Relaxed structures from a DFT study of N on C's site at the double Shockley stacking fault (6,2) on (0001) in SiC (P63mc); 4H polytype

They can include metastable forms, forms that only their symmetry keeps from distorting, and reference structures, such as a clean host or a free molecule. Many lattices were held, and may come from another functional. Learned potentials proposed many of the starting structures, and made any amorphous part.

A periodic cell with the fault and a point defect at one site (143 C, 1 N and 144 Si atoms, charge +1), relaxed in r2SCAN:
288
Lattice="9.2277 -5.3276 0 0 10.6552 0 -1.538 0.8879 30.1994" pbc="T T T"
Si 4.614 -2.664 0.006
Si 7.69 -2.664 0.006
Si 0 0 0.006
Si 3.076 0 0.006
Si 6.152 0 0.006
Si 1.538 2.664 0.006
Si 4.614 2.664 0.006
Si 7.69 2.664 0.006
Si 0 5.328 0.006
Si 3.076 5.328 0.006
Si 6.152 5.328 0.006
Si 1.538 7.992 0.006
C 4.614 -2.664 1.897
C 7.691 -2.664 1.897
C 0.001 0 1.897
C 3.076 0 1.897
C 6.153 0 1.897
C 1.539 2.664 1.897
C 4.614 2.663 1.897
C 7.69 2.664 1.897
C 0.001 5.327 1.897
C 3.076 5.327 1.897
C 6.152 5.327 1.897
C 1.538 7.992 1.897
Si 7.69 -4.44 2.524
Si 3.077 -1.776 2.524
Si 6.153 -1.776 2.524
Si 1.538 0.888 2.523
Si 4.614 0.888 2.524
Si 7.691 0.888 2.524
Si 0.001 3.552 2.523
Si 3.076 3.552 2.523
Si 6.152 3.551 2.524
Si 1.539 6.216 2.524
Si 4.614 6.215 2.524
Si 0 8.88 2.524
C 7.69 -4.44 4.422
C 3.076 -1.775 4.422
C 6.153 -1.777 4.422
C 1.538 0.888 4.422
C 4.614 0.888 4.422
C 7.691 0.887 4.422
C 0.001 3.551 4.422
C 3.076 3.551 4.422
C 6.152 3.551 4.422
C 1.538 6.215 4.422
C 4.614 6.215 4.422
C 0 8.88 4.422
Si 4.614 -2.664 5.039
Si 7.691 -2.665 5.04
Si 0 0.001 5.04
Si 3.077 0.001 5.04
Si 6.152 0 5.039
Si 1.538 2.664 5.038
Si 4.614 2.663 5.04
Si 7.69 2.664 5.039
Si 0.001 5.327 5.04
Si 3.075 5.327 5.04
Si 6.152 5.327 5.039
Si 1.538 7.992 5.039
C 4.613 -2.664 6.932
C 7.691 -2.665 6.936
C 0 0.002 6.936
C 3.075 0.002 6.936
C 6.151 0 6.932
C 1.538 2.663 6.935
C 4.612 2.663 6.936
C 7.689 2.664 6.933
C 0.001 5.326 6.936
C 3.074 5.326 6.936
C 6.151 5.327 6.932
C 1.538 7.991 6.932
Si 4.614 -0.888 7.556
Si 7.688 -0.888 7.557
Si 0.001 1.777 7.557
Si 3.074 1.777 7.557
Si 6.152 1.775 7.557
Si 1.538 4.438 7.557
Si 4.615 4.44 7.557
Si 7.689 4.439 7.557
Si 0 7.104 7.557
Si 3.075 7.104 7.557
Si 6.151 7.103 7.557
Si 1.538 9.766 7.557
C 6.153 -3.552 9.456
C 4.612 -0.887 9.455
C 7.688 -0.888 9.455
C 0.005 1.778 9.472
C 3.07 1.779 9.472
C 6.15 1.776 9.456
C 1.537 4.433 9.472
C 4.615 4.44 9.455
C 7.69 4.44 9.456
C 0 7.101 9.455
C 3.075 7.101 9.456
C 1.537 9.766 9.455
Si 1.537 2.663 10.048
Si 4.613 -2.664 10.074
Si 7.685 -2.661 10.072
Si 3.074 -0.006 10.072
Si 6.149 0 10.075
Si 4.618 2.667 10.072
Si 7.689 2.663 10.074
Si -0.006 5.329 10.072
Si 3.081 5.329 10.072
Si 6.153 5.328 10.075
Si 1.537 7.989 10.075
Si 0.001 10.649 10.072
C 7.707 -2.668 11.962
C 0.006 0.017 11.962
C 3.07 0.016 11.962
C 6.152 -0.001 11.965
N 1.538 2.663 11.964
C 4.596 2.659 11.962
C 7.69 2.663 11.963
C 0.012 5.313 11.962
C 3.063 5.313 11.962
C 6.151 5.327 11.965
C 1.538 7.991 11.964
C 4.614 7.991 11.963
Si 6.153 -1.775 12.597
Si 1.538 0.865 12.601
Si 4.618 0.885 12.6
Si 7.689 0.885 12.597
Si -0.02 3.562 12.601
Si 3.095 3.562 12.601
Si 6.15 3.552 12.597
Si 1.538 6.22 12.6
Si 4.614 6.213 12.597
Si 7.685 6.212 12.6
Si 0.002 8.879 12.597
Si 3.074 8.879 12.597
C 3.076 -1.774 14.478
C 6.154 -1.779 14.478
C 1.538 0.902 14.465
C 4.615 0.886 14.479
C 7.692 0.886 14.478
C 0.013 3.543 14.465
C 3.063 3.543 14.465
C 6.15 3.549 14.478
C 1.538 6.216 14.479
C 4.611 6.214 14.478
C 7.688 6.214 14.479
C -0.001 8.881 14.478
Si 4.615 -0.89 15.113
Si 7.689 -0.888 15.108
Si -0.006 1.772 15.114
Si 3.081 1.772 15.114
Si 6.153 1.774 15.113
Si 1.538 4.445 15.113
Si 4.615 4.439 15.108
Si 7.688 4.438 15.113
Si 0 7.105 15.113
Si 3.076 7.105 15.113
Si 6.15 7.101 15.113
Si 1.538 9.765 15.108
C 1.538 -0.884 16.987
C 4.615 -0.889 16.993
C 7.694 -0.891 16.987
C 0.001 1.775 16.99
C 3.075 1.775 16.99
C 6.153 1.774 16.993
C 1.538 4.438 16.99
C 4.61 4.436 16.987
C 7.689 4.438 16.993
C 0 7.104 16.992
C 3.076 7.104 16.993
C 6.151 7.102 16.992
Si 4.614 -2.665 17.627
Si 7.689 -2.666 17.625
Si 3.077 -0.001 17.625
Si 6.153 -0.002 17.624
Si 1.538 2.663 17.625
Si 4.614 2.662 17.625
Si 7.69 2.663 17.626
Si 0 5.328 17.625
Si 3.075 5.328 17.625
Si 6.15 5.326 17.624
Si 1.538 7.992 17.624
Si -0.002 10.654 17.625
C 4.613 -2.664 19.507
C 7.689 -2.665 19.505
C -0.001 0 19.505
C 3.075 0 19.505
C 6.153 -0.001 19.505
C 1.537 2.663 19.506
C 4.613 2.663 19.505
C 7.689 2.663 19.507
C 0 5.327 19.505
C 3.075 5.327 19.505
C 6.15 5.326 19.505
C 1.537 7.993 19.505
Si 3.075 -1.776 20.138
Si 6.151 -1.777 20.138
Si 1.537 0.887 20.137
Si 4.614 0.887 20.137
Si 7.689 0.887 20.138
Si -0.001 3.551 20.138
Si 3.075 3.551 20.137
Si 6.151 3.551 20.138
Si 1.537 6.216 20.137
Si 4.612 6.215 20.138
Si 7.688 6.215 20.137
Si -0.001 8.879 20.138
C 3.075 -1.776 22.02
C 6.151 -1.776 22.02
C 1.537 0.888 22.02
C 4.613 0.888 22.019
C 7.689 0.888 22.02
C -0.001 3.552 22.02
C 3.075 3.552 22.019
C 6.15 3.551 22.02
C 1.537 6.216 22.019
C 4.612 6.215 22.02
C 7.688 6.215 22.019
C -0.001 8.88 22.02
Si 1.537 -0.888 22.655
Si 4.613 -0.888 22.655
Si 7.689 -0.888 22.655
Si -0.001 1.776 22.655
Si 3.075 1.776 22.654
Si 6.151 1.776 22.655
Si 1.537 4.44 22.654
Si 4.613 4.439 22.655
Si 7.688 4.439 22.655
Si -0.001 7.104 22.655
Si 3.075 7.104 22.655
Si 6.15 7.103 22.655
C 6.151 -3.552 24.545
C 1.537 -0.888 24.545
C 4.613 -0.888 24.545
C 7.689 -0.888 24.545
C -0.001 1.776 24.545
C 3.075 1.776 24.545
C 6.151 1.776 24.545
C 1.537 4.44 24.545
C 4.613 4.44 24.545
C 7.689 4.44 24.545
C -0.001 7.104 24.545
C 3.075 7.104 24.545
Si 7.689 -4.44 25.172
Si 3.075 -1.776 25.172
Si 6.151 -1.776 25.172
Si 1.537 0.888 25.172
Si 4.613 0.888 25.172
Si 7.689 0.888 25.172
Si -0.001 3.552 25.171
Si 3.075 3.552 25.172
Si 6.151 3.552 25.172
Si 1.537 6.216 25.172
Si 4.613 6.216 25.172
Si -0.001 8.879 25.172
C 7.689 -4.439 27.058
C 3.075 -1.775 27.058
C 6.151 -1.775 27.058
C 1.537 0.888 27.058
C 4.613 0.888 27.058
C 7.689 0.888 27.058
C -0.001 3.552 27.058
C 3.075 3.552 27.058
C 6.151 3.552 27.058
C 1.537 6.216 27.058
C 4.613 6.216 27.058
C -0.001 8.88 27.058
Si 4.613 -2.664 27.689
Si 7.689 -2.663 27.689
Si -0.001 0 27.689
Si 3.075 0 27.689
Si 6.151 0 27.689
Si 1.537 2.664 27.689
Si 4.613 2.664 27.689
Si 7.689 2.664 27.689
Si -0.001 5.328 27.689
Si 3.075 5.328 27.689
Si 6.151 5.328 27.689
Si 1.537 7.992 27.689
C 4.614 -2.664 29.584
C 7.69 -2.664 29.584
C 0 0 29.584
C 3.076 0 29.584
C 6.152 0 29.584
C 1.538 2.664 29.584
C 4.614 2.664 29.584
C 7.69 2.664 29.584
C 0 5.328 29.584
C 3.076 5.328 29.584
C 6.152 5.328 29.584
C 1.538 7.992 29.584

A periodic cell with the fault and a point defect at one site (143 C, 1 N and 144 Si atoms, charge +1), relaxed in r2SCAN:
288
Lattice="9.2277 -5.3276 0 0 10.6552 0 -1.538 0.8879 30.1994" pbc="T T T"
Si 4.613 -2.663 0.01
Si 7.691 -2.664 0.01
Si 3.076 -0.024 0.013
Si 6.158 -0.003 0.014
Si 1.518 2.675 0.013
Si 4.634 2.675 0.013
Si 7.688 2.664 0.01
Si 0 5.326 0.01
Si 3.076 5.334 0.014
Si 6.152 5.326 0.01
Si 9.222 5.324 0.014
Si 1.539 7.992 0.01
C 4.616 -2.661 1.89
C 7.693 -2.666 1.89
C 3.077 0.015 1.876
C 6.155 -0.001 1.892
C 1.552 2.656 1.876
C 4.602 2.656 1.876
C 7.689 2.661 1.89
C 0.004 5.326 1.89
C 3.077 5.329 1.892
C 6.15 5.327 1.89
C 1.538 7.994 1.89
C 0 10.654 1.892
Si 3.077 -1.777 2.524
Si 6.155 -1.777 2.53
Si 1.534 0.885 2.53
Si 4.62 0.885 2.53
Si 7.693 0.886 2.53
Si 0 3.552 2.524
Si 3.077 3.558 2.53
Si 6.153 3.552 2.524
Si 1.539 6.218 2.53
Si 4.615 6.218 2.53
Si 7.689 6.214 2.53
Si -0.001 8.878 2.53
C 7.691 -4.441 4.415
C 3.078 -1.771 4.41
C 6.155 -1.776 4.415
C 1.54 0.888 4.412
C 4.615 0.888 4.412
C 7.692 0.887 4.415
C 0.006 3.549 4.41
C 6.149 3.549 4.41
C 3.078 3.552 4.412
C 1.54 6.217 4.414
C 4.615 6.217 4.415
C 0 8.879 4.415
Si 4.616 -2.662 5.045
Si 7.693 -2.665 5.045
Si 0 -0.001 5.046
Si 3.078 0.001 5.046
Si 6.155 -0.001 5.046
Si 1.541 2.664 5.046
Si 4.614 2.663 5.046
Si 7.69 2.663 5.045
Si 0.003 5.327 5.045
Si 3.078 5.329 5.046
Si 6.152 5.327 5.045
Si 1.539 7.993 5.045
C 4.615 -2.663 6.925
C 7.692 -2.663 6.925
C 0.002 0.001 6.926
C 3.077 0.001 6.925
C 6.153 0.001 6.926
C 1.54 2.664 6.925
C 4.615 2.664 6.925
C 7.69 2.665 6.925
C 0.002 5.327 6.925
C 3.077 5.328 6.926
C 6.153 5.327 6.924
C 1.54 7.993 6.925
Si 6.153 -3.551 7.561
Si 1.539 -0.887 7.563
Si 4.615 -0.887 7.563
Si 7.691 -0.887 7.562
Si 0.001 1.776 7.563
Si 3.077 1.776 7.563
Si 6.153 1.776 7.563
Si 1.539 4.44 7.563
Si 4.615 4.44 7.563
Si 7.691 4.44 7.562
Si 0.001 7.104 7.561
Si 3.077 7.104 7.562
C 6.153 -3.551 9.45
C 1.539 -0.887 9.451
C 4.615 -0.887 9.451
C 7.691 -0.887 9.451
C 0.001 1.777 9.451
C 3.077 1.777 9.451
C 6.153 1.777 9.451
C 1.539 4.44 9.451
C 4.615 4.44 9.451
C 7.691 4.441 9.451
C 0.001 7.104 9.45
C 3.077 7.104 9.451
Si 4.615 -2.663 10.079
Si 7.691 -2.663 10.08
Si 0.001 0.001 10.08
Si 3.077 0.001 10.08
Si 6.153 0.001 10.08
Si 1.539 2.665 10.08
Si 4.615 2.665 10.08
Si 7.691 2.665 10.079
Si 0.001 5.328 10.079
Si 3.077 5.328 10.08
Si 6.153 5.328 10.079
Si 1.539 7.992 10.08
C 4.615 -2.663 11.964
C 7.691 -2.663 11.964
C 0.001 0.001 11.964
C 3.077 0.001 11.965
C 6.153 0.001 11.964
C 1.539 2.665 11.964
C 4.615 2.665 11.964
C 7.691 2.665 11.964
C 0.001 5.329 11.964
C 3.077 5.328 11.964
C 6.153 5.329 11.964
C 1.539 7.992 11.964
Si 7.691 -4.439 12.593
Si 3.077 -1.775 12.593
Si 6.153 -1.775 12.593
Si 1.539 0.889 12.593
Si 4.615 0.889 12.593
Si 7.691 0.889 12.593
Si 0.001 3.553 12.593
Si 3.077 3.553 12.593
Si 6.153 3.553 12.593
Si 1.539 6.216 12.593
Si 4.615 6.216 12.593
Si 0.001 8.88 12.593
C 7.691 -4.439 14.48
C 3.077 -1.775 14.48
C 6.153 -1.775 14.48
C 1.539 0.889 14.48
C 4.615 0.889 14.48
C 7.691 0.889 14.48
C 0.001 3.552 14.48
C 3.077 3.552 14.48
C 6.153 3.553 14.48
C 1.539 6.216 14.48
C 4.615 6.216 14.48
C 0.001 8.88 14.48
Si 6.153 -3.551 15.106
Si 1.539 -0.887 15.106
Si 4.615 -0.887 15.106
Si 7.691 -0.887 15.106
Si 0.001 1.777 15.106
Si 3.077 1.777 15.106
Si 6.153 1.777 15.106
Si 1.539 4.44 15.106
Si 4.615 4.44 15.106
Si 7.691 4.44 15.106
Si 0.001 7.104 15.106
Si 3.077 7.104 15.106
C 6.153 -3.551 16.996
C 1.539 -0.888 16.995
C 4.614 -0.888 16.996
C 7.69 -0.887 16.995
C 0.001 1.776 16.995
C 3.077 1.776 16.995
C 6.152 1.776 16.995
C 1.539 4.44 16.995
C 4.615 4.44 16.995
C 7.691 4.44 16.996
C 0.001 7.104 16.996
C 3.077 7.104 16.996
Si 4.614 -2.663 17.62
Si 7.69 -2.663 17.619
Si 0.001 0.001 17.619
Si 3.076 0 17.619
Si 6.152 0.001 17.619
Si 1.539 2.664 17.619
Si 4.614 2.664 17.619
Si 7.69 2.664 17.62
Si 0.001 5.328 17.619
Si 3.077 5.328 17.619
Si 6.152 5.328 17.619
Si 1.539 7.992 17.619
C 4.614 -2.663 19.511
C 7.69 -2.663 19.511
C 0 0.001 19.511
C 3.075 0.001 19.511
C 6.151 0.001 19.511
C 1.538 2.664 19.51
C 4.613 2.665 19.51
C 7.689 2.665 19.512
C 0 5.328 19.51
C 3.076 5.328 19.51
C 6.152 5.328 19.511
C 1.538 7.992 19.511
Si 7.69 -4.439 20.132
Si 3.075 -1.775 20.132
Si 6.152 -1.775 20.132
Si 1.537 0.889 20.132
Si 4.613 0.889 20.132
Si 7.689 0.888 20.132
Si 0 3.553 20.132
Si 3.075 3.552 20.132
Si 6.151 3.553 20.132
Si 1.537 6.216 20.132
Si 4.613 6.216 20.132
Si 0 8.88 20.132
C 7.689 -4.439 22.025
C 3.074 -1.774 22.025
C 6.151 -1.775 22.025
C 1.537 0.889 22.025
C 4.613 0.889 22.025
C 7.689 0.888 22.025
C -0.001 3.552 22.025
C 3.074 3.552 22.025
C 6.15 3.553 22.025
C 1.537 6.216 22.025
C 4.612 6.216 22.025
C -0.001 8.881 22.025
Si 6.15 -3.551 22.649
Si 4.613 -0.887 22.649
Si -0.001 1.777 22.649
Si 3.075 1.777 22.649
Si 6.151 1.776 22.649
Si 1.537 4.44 22.649
Si 7.688 4.44 22.649
Si -0.001 7.105 22.649
Si 3.075 7.105 22.649
Si 1.537 -0.886 22.65
Si 7.69 -0.888 22.65
Si 4.611 4.44 22.65
C 4.614 -0.888 24.548
C 6.151 1.776 24.548
C 7.687 4.44 24.548
C -0.001 7.105 24.548
C 3.074 7.105 24.548
C 6.15 7.103 24.548
C 1.536 -0.884 24.553
C 7.691 -0.889 24.553
C -0.002 1.776 24.551
C 3.075 1.776 24.551
C 1.536 4.44 24.551
C 4.61 4.438 24.553
Si 3.076 -1.775 25.165
Si 6.151 -1.777 25.165
Si 1.537 0.892 25.165
Si 4.615 0.887 25.164
Si 7.69 0.889 25.165
Si 0.002 3.55 25.165
Si 3.072 3.551 25.165
Si 6.151 3.551 25.165
Si 1.537 6.219 25.164
Si 4.611 6.217 25.165
Si 7.686 6.214 25.164
Si -0.003 8.88 25.165
C 3.075 -1.773 27.058
C 6.153 -1.777 27.058
C 1.537 0.895 27.077
C 4.615 0.887 27.057
C 7.691 0.887 27.058
C 0.005 3.548 27.077
C 3.069 3.548 27.077
C 6.149 3.55 27.058
C 1.537 6.218 27.057
C 4.611 6.215 27.058
C 7.687 6.214 27.057
C -0.001 8.882 27.058
Si 4.613 -2.664 27.684
Si 7.684 -2.669 27.683
Si 3.082 -0.001 27.683
Si 6.154 -0.002 27.685
Si 1.537 2.664 27.662
Si 4.618 2.659 27.683
Si 7.689 2.664 27.685
Si 0.001 5.334 27.683
Si 3.073 5.334 27.683
Si 6.148 5.326 27.685
Si 1.537 7.995 27.685
Si -0.008 10.654 27.683
C 4.614 -2.664 29.579
C 7.708 -2.67 29.578
C 0.004 0.018 29.578
C 3.072 0.018 29.578
C 6.153 -0.001 29.58
N 1.538 2.664 29.578
C 4.596 2.658 29.578
C 7.69 2.664 29.579
C 0.014 5.315 29.578
C 3.063 5.315 29.578
C 6.15 5.326 29.58
C 1.538 7.993 29.58

A periodic cell with the fault and a point defect at one site (143 C, 1 N and 144 Si atoms, charge +1), relaxed in r2SCAN:
288
Lattice="9.2277 -5.3276 0 0 10.6552 0 -1.538 0.8879 30.1994" pbc="T T T"
Si 4.614 -2.663 0.001
Si 7.686 -2.659 -0.001
Si 3.075 -0.005 -0.001
Si 6.151 0.001 0.002
Si 9.223 0.002 -0.001
Si 4.619 2.668 -0.001
Si 7.691 2.664 0.001
Si 3.082 5.33 -0.001
Si 6.154 5.329 0.002
Si 1.539 7.99 0.002
Si 0.002 10.65 -0.001
C 4.615 -2.664 1.891
C 7.709 -2.667 1.888
C 0.007 0.018 1.888
C 3.071 0.018 1.888
C 6.154 0 1.89
N 1.539 2.664 1.889
C 4.597 2.66 1.888
C 7.691 2.664 1.891
C 0.014 5.313 1.889
C 3.064 5.314 1.888
C 6.152 5.327 1.89
C 1.539 7.992 1.891
Si 3.075 -1.775 2.529
Si 6.155 -1.774 2.529
Si 1.539 0.867 2.533
Si 4.619 0.886 2.53
Si 7.691 0.885 2.529
Si -0.017 3.562 2.533
Si 3.095 3.562 2.533
Si 6.151 3.553 2.529
Si 1.539 6.221 2.53
Si 4.615 6.213 2.529
Si 7.686 6.213 2.53
Si 0.004 8.88 2.529
C 3.077 -1.773 4.415
C 6.155 -1.778 4.415
C 1.539 0.9 4.402
C 4.617 0.886 4.414
C 7.693 0.886 4.415
C 0.012 3.545 4.402
C 3.066 3.545 4.402
C 6.15 3.55 4.415
C 1.539 6.218 4.415
C 4.613 6.214 4.415
C 7.688 6.214 4.414
C 0.001 8.882 4.415
Si 4.615 -2.664 5.046
Si 7.688 -2.669 5.045
Si 3.082 0 5.045
Si 6.155 -0.002 5.048
Si 4.617 2.659 5.045
Si 7.691 2.663 5.046
Si 0.004 5.331 5.045
Si 3.074 5.331 5.045
Si 6.15 5.326 5.048
Si 1.539 7.994 5.048
Si -0.004 10.655 5.045
Si 1.539 2.663 5.055
C 4.614 -2.664 6.925
C 7.693 -2.663 6.923
C 0.002 0.001 6.923
C 3.074 0.001 6.923
C 6.152 0 6.926
C 1.538 2.663 6.926
C 4.612 2.664 6.923
C 7.69 2.664 6.925
C 0.001 5.325 6.923
C 3.076 5.325 6.923
C 6.152 5.327 6.926
C 1.538 7.991 6.926
Si 6.152 -3.552 7.563
Si 1.538 -0.889 7.564
Si 4.614 -0.888 7.563
Si 7.69 -0.888 7.564
Si 0 1.775 7.565
Si 3.077 1.775 7.565
Si 6.152 1.776 7.563
Si 1.538 4.44 7.565
Si 4.615 4.439 7.564
Si 7.691 4.439 7.563
Si 0 7.103 7.563
Si 3.077 7.103 7.563
C 6.153 -3.552 9.45
C 6.151 1.776 9.45
C 0 7.102 9.45
C 3.076 7.102 9.45
C 1.538 -0.888 9.451
C 4.613 -0.888 9.45
C 7.69 -0.889 9.45
C 0 1.776 9.451
C 3.076 1.776 9.451
C 1.538 4.439 9.451
C 4.614 4.439 9.45
C 7.691 4.44 9.45
Si 4.614 -2.665 10.081
Si 7.69 -2.664 10.082
Si 0 -0.001 10.082
Si 3.076 -0.001 10.082
Si 6.152 0 10.081
Si 1.538 2.663 10.082
Si 4.614 2.663 10.082
Si 7.69 2.663 10.081
Si 0 5.327 10.082
Si 3.076 5.327 10.082
Si 6.152 5.327 10.081
Si 1.538 7.99 10.081
C 4.614 -2.665 11.964
C 7.69 -2.664 11.964
C 0 -0.001 11.964
C 3.076 -0.001 11.964
C 6.152 -0.001 11.964
C 1.538 2.663 11.965
C 4.614 2.663 11.964
C 7.69 2.663 11.964
C 0 5.327 11.964
C 3.076 5.327 11.964
C 6.152 5.327 11.964
C 1.538 7.99 11.964
Si 7.69 -4.44 12.595
Si 3.076 -1.777 12.595
Si 6.152 -1.777 12.594
Si 1.538 0.887 12.595
Si 4.614 0.887 12.595
Si 7.69 0.887 12.594
Si 0 3.551 12.595
Si 3.076 3.551 12.595
Si 6.152 3.551 12.595
Si 1.538 6.215 12.595
Si 4.614 6.215 12.595
Si 0 8.879 12.594
C 7.69 -4.44 14.48
C 3.076 -1.776 14.48
C 6.152 -1.776 14.479
C 1.538 0.887 14.48
C 4.614 0.888 14.48
C 7.69 0.888 14.48
C 0 3.551 14.48
C 3.076 3.551 14.48
C 6.152 3.551 14.48
C 1.538 6.215 14.48
C 4.614 6.215 14.48
C 0 8.879 14.479
Si 6.152 -3.552 15.108
Si 1.538 -0.888 15.108
Si 4.614 -0.888 15.108
Si 7.69 -0.888 15.108
Si 0 1.776 15.108
Si 3.076 1.776 15.108
Si 6.152 1.776 15.108
Si 1.538 4.439 15.108
Si 4.614 4.439 15.108
Si 7.69 4.439 15.108
Si 0 7.103 15.108
Si 3.076 7.103 15.108
C 6.152 -3.551 16.995
C 1.538 -0.888 16.995
C 4.614 -0.888 16.995
C 7.69 -0.888 16.995
C 0 1.776 16.995
C 3.076 1.776 16.995
C 6.152 1.776 16.995
C 1.538 4.44 16.995
C 4.614 4.44 16.995
C 7.69 4.44 16.995
C 0 7.104 16.995
C 3.076 7.104 16.995
Si 4.614 -2.664 17.621
Si 7.69 -2.663 17.621
Si 0 0 17.621
Si 3.076 0 17.621
Si 6.152 0 17.621
Si 1.538 2.664 17.621
Si 4.614 2.664 17.621
Si 7.69 2.664 17.621
Si 0 5.328 17.621
Si 3.076 5.328 17.621
Si 6.152 5.328 17.621
Si 1.538 7.992 17.621
C 4.614 -2.663 19.51
C 7.69 -2.663 19.51
C 0 0.001 19.51
C 3.076 0.001 19.51
C 6.151 0.001 19.51
C 1.538 2.665 19.51
C 4.614 2.665 19.51
C 7.69 2.665 19.51
C 0 5.329 19.51
C 3.076 5.329 19.51
C 6.152 5.329 19.51
C 1.538 7.992 19.51
Si 7.689 -4.438 20.133
Si 3.075 -1.775 20.133
Si 6.151 -1.775 20.133
Si 1.537 0.889 20.133
Si 4.613 0.889 20.133
Si 7.689 0.889 20.133
Si 0 3.553 20.133
Si 3.076 3.553 20.133
Si 6.151 3.553 20.133
Si 1.538 6.217 20.133
Si 4.614 6.217 20.133
Si 0 8.881 20.133
C 7.689 -4.438 22.024
C 3.075 -1.774 22.024
C 6.151 -1.774 22.024
C 1.537 0.89 22.024
C 4.613 0.89 22.024
C 7.689 0.89 22.024
C -0.001 3.553 22.024
C 3.075 3.553 22.024
C 6.151 3.554 22.024
C 1.537 6.217 22.024
C 4.613 6.217 22.024
C -0.001 8.881 22.024
Si 6.151 -3.55 22.65
Si 1.537 -0.886 22.651
Si 4.613 -0.886 22.65
Si 7.689 -0.886 22.65
Si -0.001 1.777 22.65
Si 3.075 1.778 22.65
Si 6.151 1.777 22.651
Si 1.537 4.441 22.65
Si 4.613 4.441 22.651
Si 7.689 4.442 22.65
Si -0.001 7.105 22.65
Si 3.075 7.105 22.651
C 6.151 -3.55 24.548
C 1.537 -0.885 24.549
C 4.614 -0.887 24.549
C 7.689 -0.886 24.549
C -0.001 1.778 24.549
C 3.076 1.778 24.548
C 6.152 1.777 24.549
C 1.537 4.441 24.549
C 4.613 4.441 24.549
C 7.689 4.442 24.549
C -0.001 7.106 24.548
C 3.074 7.105 24.549
Si 7.689 -4.437 25.166
Si 3.075 -1.774 25.166
Si 6.152 -1.775 25.166
Si 1.538 0.891 25.166
Si 4.614 0.889 25.166
Si 7.69 0.889 25.166
Si -0.001 3.553 25.164
Si 3.075 3.553 25.166
Si 6.151 3.553 25.166
Si 1.536 6.217 25.166
Si 4.613 6.217 25.166
Si -0.001 8.882 25.166
C 7.69 -4.437 27.062
C 3.076 -1.775 27.059
C 6.153 -1.775 27.062
C 1.538 0.891 27.062
C 4.614 0.889 27.059
C 7.691 0.888 27.062
C 0 3.553 27.061
C 3.074 3.552 27.062
C 6.152 3.553 27.059
C 1.537 6.216 27.062
C 4.614 6.217 27.059
C 0 8.881 27.059
Si 4.614 -2.663 27.684
Si 7.691 -2.662 27.683
Si 0 0 27.683
Si 3.077 0.001 27.684
Si 6.151 0.002 27.683
Si 1.536 2.666 27.683
Si 4.614 2.665 27.683
Si 7.69 2.666 27.684
Si 0 5.327 27.683
Si 3.077 5.329 27.683
Si 6.151 5.329 27.683
Si 1.538 7.993 27.683
C 4.616 -2.663 29.583
C 7.696 -2.66 29.599
C 0.001 -0.001 29.581
C 3.075 0.002 29.583
C 6.151 0.001 29.582
C 1.533 2.668 29.598
C 4.613 2.665 29.582
C 7.691 2.663 29.583
C 0.001 5.322 29.599
C 3.078 5.329 29.581
C 6.154 5.329 29.582
C 1.538 7.991 29.582
Si 0.001 3.553 30.174
